Relaxed structures: P63/mcm Ta5N6(0001) on Fm-3m LaSe(100)

5 cells of Ta5N6(0001) on 6 of LaSe(100), with [1-100] along [011]; the film is strained by −0.2% and −4.0% in the plane and +1.6% along its normal. The learned potential PET-MAD placed the film on the substrate, for up to three pairs of terminations. DFT then relaxed up to 6 Å on each side of the interface, with the rest of the substrate held and the rest of the film rigid, and the same atoms of each slab alone.

The interface (24 La, 90 N, 24 Se and 75 Ta atoms), relaxed in r2SCAN+rVV10:
213
Lattice="-8.6033 0 0 -4.3016 -12.9049 0 0 0 40.32" pbc="T T F"
Se -8.604 -12.897 6.779
Se -4.303 -12.897 6.779
Se -8.604 -8.595 6.779
Se -4.303 -8.595 6.779
Se -8.604 -4.294 6.779
Se -4.303 -4.294 6.779
La -10.756 -10.746 7.073
La -6.455 -10.746 7.073
La -6.455 -6.444 7.073
La -2.153 -6.444 7.073
La -6.455 -2.143 7.073
La -2.153 -2.143 7.073
La -8.604 -12.902 9.93
La -4.303 -12.902 9.93
La -8.604 -8.601 9.93
La -4.303 -8.601 9.93
La -8.604 -4.299 9.93
La -4.303 -4.299 9.93
Se -10.755 -10.751 9.974
Se -6.454 -10.751 9.974
Se -6.454 -6.449 9.974
Se -2.152 -6.449 9.974
Se -6.454 -2.148 9.974
Se -2.152 -2.148 9.974
La -10.747 -6.474 12.941
La -2.153 -2.12 12.943
Se -12.891 -12.896 12.986
Se -8.61 -12.896 12.99
La -10.744 -10.773 12.992
La -6.457 -10.725 13.004
Se -8.597 -8.604 12.988
Se -4.303 -8.606 12.986
La -6.452 -6.429 13.042
Se -8.601 -4.295 12.958
Se -4.298 -4.304 12.963
La -6.446 -2.166 13.031
Se -10.748 -6.485 15.844
Se -2.146 -2.117 15.842
La -8.731 -4.292 15.943
Se -6.448 -10.773 16.029
Se -10.749 -10.724 16.007
La -8.549 -8.529 16.019
La -4.349 -8.528 16.02
La -4.163 -4.289 15.953
La -8.587 -0.073 16.015
La -4.306 -0.069 16.02
Se -6.451 -6.266 16.171
Se -6.44 -2.313 16.151
Ta -6.453 -4.302 18.316
Ta -2.153 -1.69 18.341
Ta -10.75 -11.923 18.364
Ta -6.454 -9.498 18.357
Ta -10.754 -6.807 18.352
N -7.877 -8.555 19.271
N -5.017 -8.576 19.274
N -10.765 -8.484 19.334
N -9.321 -5.969 19.33
N -3.571 -5.948 19.329
N -7.864 -3.399 19.301
N -5.027 -3.422 19.305
N -2.163 -3.356 19.334
N -3.578 -0.789 19.286
N -0.711 -0.809 19.284
N -6.463 -0.714 19.335
N -12.175 -11.107 19.357
N -9.316 -11.13 19.365
N -6.465 -11.128 19.395
N -6.465 -5.926 19.37
Ta -6.437 -7.621 20.636
Ta -6.437 -2.454 20.631
Ta -9.285 -12.864 20.677
Ta -12.235 -12.838 20.678
Ta -6.435 -12.796 20.66
Ta -7.927 -10.258 20.699
Ta -4.989 -10.288 20.69
Ta -10.738 -10.187 20.686
Ta -9.281 -7.702 20.665
Ta -3.636 -7.678 20.673
Ta -7.928 -5.094 20.684
Ta -4.988 -5.123 20.679
Ta -2.135 -5.038 20.674
Ta -9.282 -2.544 20.657
Ta -3.635 -2.518 20.668
N -12.174 -11.117 22.044
N -9.328 -11.141 22.049
N -6.448 -11.107 22.047
N -5.033 -8.561 22.027
N -10.751 -8.506 22.029
N -7.862 -8.526 22.022
N -9.329 -5.985 22.034
N -3.57 -5.959 22.034
N -6.451 -5.943 22.035
N -7.864 -3.363 22.022
N -5.031 -3.395 22.028
N -2.148 -3.35 22.024
N -6.451 -0.777 22.023
N -3.566 -0.799 22.028
N -0.727 -0.834 22.024
Ta -10.775 -11.997 23.271
Ta -7.859 -11.996 23.29
Ta -6.469 -9.408 23.273
Ta -3.559 -9.405 23.289
Ta -10.775 -6.834 23.27
Ta -7.859 -6.83 23.286
Ta -6.469 -4.249 23.266
Ta -3.559 -4.247 23.284
Ta -7.856 -1.666 23.282
Ta -2.171 -1.676 23.268
N -12.168 -12.872 24.558
N -6.462 -12.87 24.556
N -9.316 -12.833 24.566
N -10.764 -10.289 24.556
N -7.866 -10.291 24.558
N -5.014 -10.252 24.566
N -9.316 -7.671 24.566
N -6.462 -7.708 24.556
N -3.565 -7.71 24.558
N -7.866 -5.129 24.558
N -5.014 -5.09 24.566
N -2.16 -5.127 24.556
N -9.316 -2.509 24.566
N -6.462 -2.546 24.556
N -3.565 -2.548 24.558
Ta -12.213 -11.155 25.909
Ta -6.414 -11.162 25.911
Ta -9.318 -11.097 25.911
Ta -10.716 -8.581 25.911
Ta -7.911 -8.574 25.909
Ta -5.016 -8.516 25.911
Ta -6.414 -6 25.911
Ta -3.609 -5.993 25.909
Ta -9.318 -5.935 25.911
Ta -7.911 -3.412 25.909
Ta -5.016 -3.354 25.911
Ta -2.112 -3.419 25.911
Ta -6.414 -0.838 25.911
Ta -3.609 -0.831 25.909
Ta -0.715 -0.773 25.911
N -12.166 -12.873 27.263
N -6.464 -12.872 27.264
N -9.313 -12.83 27.256
N -10.765 -10.291 27.264
N -7.864 -10.292 27.263
N -5.012 -10.249 27.256
N -9.313 -7.668 27.256
N -6.464 -7.71 27.264
N -3.562 -7.711 27.263
N -7.864 -5.13 27.263
N -5.012 -5.087 27.256
N -2.162 -5.129 27.264
N -9.313 -2.506 27.256
N -6.464 -2.548 27.264
N -3.562 -2.549 27.263
Ta -10.749 -11.984 28.569
Ta -7.881 -11.983 28.577
Ta -6.447 -9.403 28.569
Ta -3.579 -9.402 28.577
Ta -10.749 -6.822 28.569
Ta -7.881 -6.821 28.577
Ta -6.447 -4.242 28.569
Ta -3.579 -4.24 28.577
Ta -7.881 -1.659 28.577
Ta -2.145 -1.66 28.569
N -12.168 -11.103 29.86
N -9.327 -11.116 29.867
N -6.449 -11.093 29.858
N -10.751 -8.512 29.858
N -7.867 -8.522 29.86
N -5.026 -8.535 29.867
N -9.327 -5.954 29.867
N -6.449 -5.931 29.858
N -3.565 -5.941 29.86
N -7.867 -3.36 29.86
N -5.026 -3.373 29.867
N -2.148 -3.35 29.858
N -6.449 -0.769 29.858
N -3.565 -0.779 29.86
N -0.724 -0.792 29.867
Ta -9.288 -12.857 31.194
Ta -12.226 -12.834 31.192
Ta -6.434 -12.777 31.207
Ta -7.924 -10.252 31.192
Ta -4.987 -10.276 31.194
Ta -10.736 -10.196 31.207
Ta -9.288 -7.695 31.194
Ta -3.622 -7.671 31.192
Ta -6.434 -7.615 31.207
Ta -7.924 -5.09 31.192
Ta -4.987 -5.114 31.194
Ta -2.132 -5.034 31.207
Ta -9.288 -2.533 31.194
Ta -6.434 -2.453 31.207
Ta -3.622 -2.51 31.192
N -12.149 -11.127 32.567
N -9.343 -11.14 32.571
N -6.459 -11.049 32.565
N -5.042 -8.559 32.571
N -10.761 -8.468 32.565
N -7.847 -8.546 32.567
N -9.343 -5.978 32.571
N -3.546 -5.965 32.567
N -6.459 -5.887 32.565
N -7.847 -3.384 32.567
N -5.042 -3.397 32.571
N -2.158 -3.306 32.565
N -3.546 -0.803 32.567
N -0.74 -0.816 32.571
N -6.459 -0.725 32.565
Ta -10.75 -11.977 33.509
Ta -6.448 -9.396 33.509
Ta -10.75 -6.815 33.509
Ta -6.448 -4.234 33.509
Ta -2.147 -1.653 33.509

The strained slab of P63/mcm Ta5N6(0001) alone (90 N and 75 Ta atoms), relaxed in r2SCAN+rVV10:
165
Lattice="-8.6033 0 0 -4.3016 -12.9049 0 0 0 28.8" pbc="T T F"
Ta -10.746 -11.986 6.85
Ta -6.444 -9.405 6.85
Ta -10.746 -6.824 6.85
Ta -6.444 -4.243 6.85
Ta -2.143 -1.662 6.85
N -12.155 -11.127 7.79
N -9.324 -11.149 7.792
N -6.456 -11.069 7.793
N -5.023 -8.568 7.792
N -10.758 -8.488 7.793
N -7.853 -8.546 7.79
N -9.324 -5.987 7.792
N -3.552 -5.965 7.79
N -6.456 -5.907 7.793
N -7.853 -3.384 7.79
N -5.023 -3.406 7.792
N -2.154 -3.326 7.793
N -3.552 -0.803 7.79
N -0.721 -0.825 7.792
N -6.456 -0.745 7.793
Ta -6.429 -12.78 9.148
Ta -10.73 -10.199 9.148
Ta -6.429 -7.618 9.148
Ta -2.127 -5.037 9.148
Ta -6.429 -2.456 9.148
Ta -9.278 -12.872 9.153
Ta -12.23 -12.844 9.159
Ta -7.928 -10.263 9.159
Ta -4.976 -10.291 9.153
Ta -9.278 -7.71 9.153
Ta -3.627 -7.682 9.159
Ta -7.928 -5.101 9.159
Ta -4.976 -5.129 9.153
Ta -9.278 -2.548 9.153
Ta -3.627 -2.52 9.159
N -9.325 -11.15 10.509
N -12.16 -11.119 10.508
N -6.446 -11.1 10.5
N -5.023 -8.569 10.509
N -10.748 -8.519 10.5
N -7.859 -8.538 10.508
N -9.325 -5.988 10.509
N -3.557 -5.957 10.508
N -6.446 -5.938 10.5
N -7.859 -3.376 10.508
N -5.023 -3.407 10.509
N -2.144 -3.357 10.5
N -6.446 -0.776 10.5
N -3.557 -0.795 10.508
N -0.722 -0.826 10.509
Ta -10.768 -12.005 11.757
Ta -7.853 -11.991 11.78
Ta -6.467 -9.424 11.757
Ta -3.551 -9.41 11.78
Ta -10.768 -6.843 11.757
Ta -7.853 -6.829 11.78
Ta -6.466 -4.262 11.757
Ta -3.551 -4.248 11.78
Ta -7.853 -1.667 11.78
Ta -2.165 -1.681 11.757
N -12.165 -12.876 13.047
N -6.459 -12.874 13.044
N -10.76 -10.293 13.044
N -7.863 -10.295 13.047
N -6.459 -7.712 13.044
N -3.561 -7.714 13.047
N -7.863 -5.133 13.047
N -2.157 -5.131 13.044
N -3.561 -2.552 13.047
N -6.459 -2.55 13.044
N -9.312 -12.837 13.055
N -5.011 -10.256 13.055
N -9.312 -7.675 13.055
N -5.011 -5.094 13.055
N -9.312 -2.513 13.055
Ta -12.209 -11.159 14.398
Ta -6.41 -11.166 14.399
Ta -9.314 -11.101 14.399
Ta -10.712 -8.585 14.399
Ta -7.907 -8.578 14.398
Ta -5.013 -8.52 14.399
Ta -6.41 -6.004 14.399
Ta -3.606 -5.997 14.398
Ta -9.314 -5.939 14.399
Ta -7.907 -3.416 14.398
Ta -5.013 -3.358 14.399
Ta -2.109 -3.423 14.399
Ta -6.41 -0.842 14.399
Ta -3.606 -0.835 14.398
Ta -0.711 -0.777 14.399
N -9.31 -12.834 15.744
N -5.008 -10.253 15.744
N -9.31 -7.672 15.744
N -5.008 -5.091 15.744
N -9.31 -2.51 15.744
N -12.162 -12.877 15.752
N -6.46 -12.876 15.753
N -10.762 -10.295 15.753
N -7.861 -10.296 15.752
N -6.46 -7.714 15.753
N -3.559 -7.715 15.752
N -7.86 -5.134 15.752
N -2.158 -5.133 15.753
N -6.46 -2.553 15.753
N -3.559 -2.553 15.752
Ta -10.745 -11.988 17.058
Ta -7.878 -11.987 17.066
Ta -6.443 -9.407 17.058
Ta -3.576 -9.406 17.066
Ta -10.745 -6.826 17.058
Ta -7.878 -6.825 17.066
Ta -6.443 -4.245 17.058
Ta -3.576 -4.244 17.066
Ta -7.878 -1.663 17.066
Ta -2.142 -1.664 17.058
N -12.165 -11.107 18.348
N -6.446 -11.097 18.347
N -10.747 -8.516 18.347
N -7.863 -8.526 18.348
N -6.446 -5.935 18.347
N -3.562 -5.945 18.348
N -7.863 -3.364 18.348
N -2.144 -3.354 18.347
N -6.446 -0.773 18.347
N -3.562 -0.783 18.348
N -9.324 -11.12 18.356
N -5.022 -8.539 18.356
N -9.324 -5.958 18.356
N -5.022 -3.377 18.356
N -0.72 -0.796 18.356
Ta -9.285 -12.861 19.683
Ta -12.222 -12.837 19.681
Ta -6.43 -12.781 19.696
Ta -7.92 -10.257 19.681
Ta -4.983 -10.28 19.683
Ta -10.732 -10.2 19.696
Ta -9.285 -7.699 19.683
Ta -3.619 -7.675 19.681
Ta -6.43 -7.619 19.696
Ta -7.92 -5.094 19.681
Ta -4.983 -5.118 19.683
Ta -2.129 -5.038 19.696
Ta -9.285 -2.537 19.683
Ta -6.43 -2.457 19.696
Ta -3.619 -2.514 19.681
N -12.145 -11.131 21.056
N -9.34 -11.144 21.06
N -6.456 -11.053 21.054
N -5.038 -8.563 21.06
N -10.757 -8.472 21.054
N -7.844 -8.55 21.056
N -9.34 -5.982 21.06
N -3.542 -5.969 21.056
N -6.456 -5.891 21.054
N -7.844 -3.388 21.056
N -5.038 -3.401 21.06
N -2.154 -3.31 21.054
N -3.542 -0.807 21.056
N -0.736 -0.82 21.06
N -6.456 -0.729 21.054
Ta -10.746 -11.981 21.998
Ta -6.445 -9.4 21.998
Ta -10.746 -6.819 21.998
Ta -6.445 -4.238 21.998
Ta -2.143 -1.657 21.998
